Relaxed structures: R-3m RbLaO2(0001) on Fm-3m CaF2(111)

2 cells of RbLaO2(0001) on 2 of CaF2(111), with [11-20] along [10-1]; the film is strained by +3.1% and +3.1% in the plane and −2.2% along its normal. The learned potential PET-MAD placed the film on the substrate, for up to three pairs of terminations. DFT then relaxed up to 6 Å on each side of the interface, with the rest of the substrate held and the rest of the film rigid, and the same atoms of each slab alone.

The interface (12 Ca, 24 F, 6 La, 12 O and 6 Rb atoms), relaxed in r2SCAN+rVV10:
60
Lattice="3.8374 0 0 0 6.6465 0 0 0 51.2" pbc="T T F"
F 0.004 0.002 6.502
F 1.923 3.325 6.502
Ca 1.921 1.106 7.311
Ca 0.002 4.429 7.311
F 0.004 2.216 8.101
F 1.923 5.539 8.101
F 1.919 1.107 9.643
F 0 4.431 9.643
Ca 3.834 2.215 10.427
Ca 1.915 5.538 10.427
F 1.919 3.322 11.216
F 0 6.645 11.216
F 0 2.216 12.787
F 1.919 5.539 12.787
Ca 0 0 13.57
Ca 1.919 3.323 13.57
F 1.919 1.108 14.354
F 0 4.431 14.354
F 0 0 15.92
F 1.919 3.323 15.92
Ca 1.919 1.108 16.703
Ca 0 4.431 16.703
F 0 2.216 17.487
F 1.919 5.539 17.487
F 1.919 1.109 19.061
F 0.001 4.43 19.059
Ca 0.001 2.21 19.84
Ca 1.919 5.545 19.844
F 1.919 3.332 20.629
F 0.001 6.637 20.64
F 0.001 2.188 22.172
F 1.92 5.569 22.198
Ca 1.92 3.336 22.935
Ca 0.001 6.635 23.005
F 0.001 4.391 23.722
F 1.92 1.157 23.817
Rb 0.004 2.291 26.214
O 1.923 3.424 27.857
O 0.004 0.327 28.063
La 0.003 4.701 28.977
La 1.922 1.34 29.19
O 1.922 5.707 30.187
O 0.004 2.521 30.268
Rb 0.003 0.247 32.256
Rb 1.921 3.57 32.256
O 1.921 1.355 34.287
O 0.002 4.678 34.287
La 0.003 2.462 35.428
La 1.921 5.785 35.428
O 0.004 0.248 36.57
O 1.922 3.571 36.57
Rb 1.921 1.354 38.601
Rb 0.003 4.678 38.601
O 0.005 2.415 40.563
O 1.927 5.866 40.639
La 1.925 3.584 41.66
La 0.001 0.23 41.865
O 0.011 4.611 42.767
O 1.929 1.494 42.966
Rb 0.014 2.667 44.692

The strained slab of R-3m RbLaO2(0001) alone (6 La, 12 O and 6 Rb atoms), relaxed in r2SCAN+rVV10:
24
Lattice="3.8374 0 0 0 6.6465 0 0 0 32" pbc="T T F"
Rb 0.003 2.257 6.781
O 1.921 3.394 8.423
O 0.002 0.316 8.644
La 0.001 4.682 9.551
La 1.92 1.325 9.767
O 0.001 2.512 10.844
O 1.921 5.683 10.756
Rb 3.837 0.233 12.829
Rb 1.918 3.556 12.829
O 1.918 1.341 14.859
O 3.836 4.664 14.859
La 3.837 2.448 16.001
La 1.918 5.771 16.001
O 0 0.234 17.142
O 1.919 3.557 17.142
Rb 1.918 1.34 19.173
Rb 3.837 4.664 19.173
O 0.002 2.401 21.135
O 1.924 5.852 21.211
La 1.921 3.57 22.233
La 3.835 0.216 22.438
O 0.007 4.597 23.34
O 1.925 1.48 23.539
Rb 0.011 2.653 25.264
